Relaxed structures: GaAs0.9375P0.0625/In0.25Al0.75As0.3125P0.6875 on AlAs0.5625P0.4375(001)

Each layer is strained to the substrate's lattice, and an alloy is one quasirandom cell.

Bulk GaAs0.9375P0.0625, strained in its (001) plane (GaAs0.9375P0.0625), relaxed in r2SCAN+rVV10:
{"group": "P-4m2", "cell": {"a": 7.887, "c": 11.382}, "sites": [["As", "1a", 0, 0, 0], ["As", "1b", 0.5, 0.5, 0], ["As", "1c", 0.5, 0.5, 0.5], ["As", "2g", 0, 0.5, 0.0001], ["As", "2g", 0, 0.5, 0.5001], ["As", "8l", 0.2488, 0.2491, 0.7489], ["Ga", "4j", 0, 0.2443, 0.6215], ["Ga", "4j", 0, 0.25, 0.1252], ["Ga", "4k", 0.2491, 0.5, 0.874], ["Ga", "4k", 0.2498, 0.5, 0.3749], ["P", "1d", 0, 0, 0.5]]}

Bulk In0.25Al0.75As0.3125P0.6875, strained in its (001) plane (12 Al, 5 As, 4 In and 11 P atoms), relaxed in r2SCAN+rVV10:
32
Lattice="7.8871 0 0 0 7.8871 0 0 0 11.3479" pbc="T T T"
In 0.101 0.015 0.676
Al 0.045 3.924 0.731
Al 3.845 7.866 0.728
Al 3.908 3.961 0.769
P 5.93 3.938 1.987
As 5.833 0.003 2.069
P 1.967 3.949 2.187
P 2.061 7.882 2.279
Al 1.987 1.99 3.598
In 5.907 2.034 3.623
Al 1.982 5.897 3.587
In 5.914 5.851 3.616
P 0.115 5.902 5.034
P 0.103 1.985 5.053
P 3.844 1.993 5.072
P 3.834 5.893 5.052
Al 0.049 3.957 6.393
Al 3.898 3.951 6.4
Al 0.007 7.874 6.354
Al 3.934 7.879 6.363
P 5.91 4.028 7.655
P 5.917 7.804 7.675
As 1.965 0.013 7.818
P 1.979 3.938 7.784
Al 5.893 5.902 9.103
Al 1.946 2.041 9.19
In 5.926 1.985 9.162
Al 1.984 5.855 9.154
As 7.883 5.799 10.522
P 0.101 2.089 10.615
As 3.934 5.9 10.612
As 3.831 1.984 10.705

A superlattice of the two layers (17 Al, 29 As, 24 Ga, 7 In and 19 P atoms), relaxed in r2SCAN:
96
Lattice="7.8871 0 0 0 7.8871 0 0 0 34.0955" pbc="T T T"
Ga 0.044 0.003 0.702
Ga 3.911 -0.001 0.708
Ga 0.054 3.937 0.724
Ga 3.901 3.943 0.758
As 5.923 0.003 2.097
As 5.93 3.939 2.114
As 1.974 0.001 2.181
As 1.967 3.94 2.214
Ga 5.923 5.918 3.539
Ga 1.968 1.963 3.613
Ga 5.926 1.968 3.551
Ga 1.971 5.922 3.604
As 3.962 1.969 4.999
As 7.875 1.968 5.024
As 3.963 5.917 4.994
As 7.874 5.918 5.001
Ga 3.954 3.944 6.423
Ga 7.881 3.956 6.44
Ga 3.954 7.885 6.424
Ga 7.88 7.874 6.441
As 1.981 3.954 7.856
As 5.909 3.954 7.867
As 1.979 7.877 7.851
As 5.91 7.876 7.862
Ga 1.969 1.968 9.267
Ga 5.915 1.967 9.267
Ga 2.012 5.919 9.307
Ga 5.873 5.92 9.307
As 3.946 1.961 10.682
As 7.881 1.968 10.699
P 3.947 5.926 10.679
As 7.881 5.919 10.697
Ga 3.953 3.99 12.035
Ga 7.87 3.947 12.119
Ga 3.947 7.841 12.082
Ga 7.876 7.884 12.133
As 2.001 3.954 13.467
As 5.877 3.955 13.525
As 1.983 7.877 13.524
As 5.896 7.877 13.56
Ga 2.001 1.999 14.901
Ga 1.987 5.888 14.925
Ga 5.871 1.987 14.969
Ga 5.883 5.902 14.994
As 0.025 2.082 16.301
As 0.026 5.809 16.334
As 3.899 1.98 16.423
As 3.897 5.907 16.433
In 0.094 0.012 17.827
Al 3.845 0.004 17.852
Al 0.044 3.935 17.87
Al 3.898 3.94 17.881
P 5.919 3.941 19.106
As 5.822 0.003 19.205
P 1.97 3.934 19.312
P 2.066 0.01 19.408
Al 1.987 1.991 20.736
In 5.906 2.039 20.748
In 5.903 5.849 20.744
Al 1.988 5.897 20.7
P 0.116 5.901 22.144
P 0.099 1.987 22.179
P 3.846 1.995 22.201
P 3.827 5.892 22.178
Al 0.049 3.96 23.511
Al 3.898 3.951 23.523
Al 0.007 7.871 23.47
Al 3.933 7.879 23.484
P 5.912 4.029 24.772
P 5.918 7.803 24.789
As 1.963 0.012 24.933
P 1.977 3.938 24.9
Al 5.896 5.903 26.215
Al 1.946 2.041 26.303
In 5.928 1.984 26.278
Al 1.984 5.855 26.266
As 7.884 5.798 27.633
P 0.104 2.088 27.728
As 3.936 5.9 27.718
As 3.83 1.984 27.817
In 0.107 0.012 29.134
Al 0.045 3.925 29.187
Al 3.913 3.964 29.223
Al 3.846 7.862 29.18
P 5.932 3.938 30.442
As 5.834 0.002 30.515
P 1.971 3.957 30.636
P 2.068 7.873 30.736
Al 1.996 1.993 32.03
In 5.905 2.028 32.073
Al 1.989 5.891 32.052
In 5.921 5.856 32.065
P 0.116 1.98 33.471
P 3.838 1.997 33.508
P 0.113 5.903 33.488
P 3.849 5.888 33.507
